Relaxed structures from a DFT study of gaseous SnMe2(OH)2; name: dihydroxodimethyltin

They can include metastable forms and fragments. An ion may have rearranged or come apart. Learned potentials proposed many of the starting structures.

The neutral form of SnMe2(OH)2 (2 C, 8 H, 2 O and 1 Sn atoms, singlet), relaxed in ωB97X-D3(BJ):
13
pbc="F F F"
Sn 0.144 0.2 0.113
C 1.055 -1.084 -1.297
H 2.095 -0.765 -1.457
H 0.521 -1.033 -2.256
H 1.048 -2.122 -0.936
C -1.884 -0.053 0.648
H -2.051 -1.071 1.03
H -2.141 0.664 1.44
H -2.537 0.117 -0.22
O 0.468 1.996 -0.633
H 0.175 2.712 -0.061
O 1.08 0.139 1.846
H 2.027 0.301 1.784

The cation of SnMe2(OH)2 (2 C, 8 H, 2 O and 1 Sn atoms, charge +1, doublet), relaxed in ωB97X-D3(BJ):
13
pbc="F F F"
Sn -0.043 -0.06 -0.036
C 1.128 -1.182 -1.346
H 2.03 -0.601 -1.586
H 0.562 -1.393 -2.264
H 1.407 -2.131 -0.866
C -2.026 -0.034 0.607
H -2.374 -1.06 0.789
H -2.079 0.551 1.535
H -2.654 0.43 -0.168
O 0.723 1.834 -0.158
H 0.296 2.523 0.382
O 1.031 0.535 1.603
H 1.999 0.589 1.507

The anion of SnMe2(OH)2 (2 C, 8 H, 2 O and 1 Sn atoms, charge -1, doublet), relaxed in ωB97X-D3(BJ):
13
pbc="F F F"
Sn -0.269 -0.623 0.135
C 0.296 0.888 1.57
H -0.287 1.805 1.387
H 1.373 1.105 1.473
H 0.1 0.549 2.6
C 0.218 0.312 -1.764
H -0.024 -0.347 -2.614
H 1.297 0.538 -1.791
H -0.361 1.245 -1.868
O -2.331 -0.127 0.2
H -2.821 -0.943 0.048
O 1.515 -1.74 0.396
H 1.295 -2.663 0.227
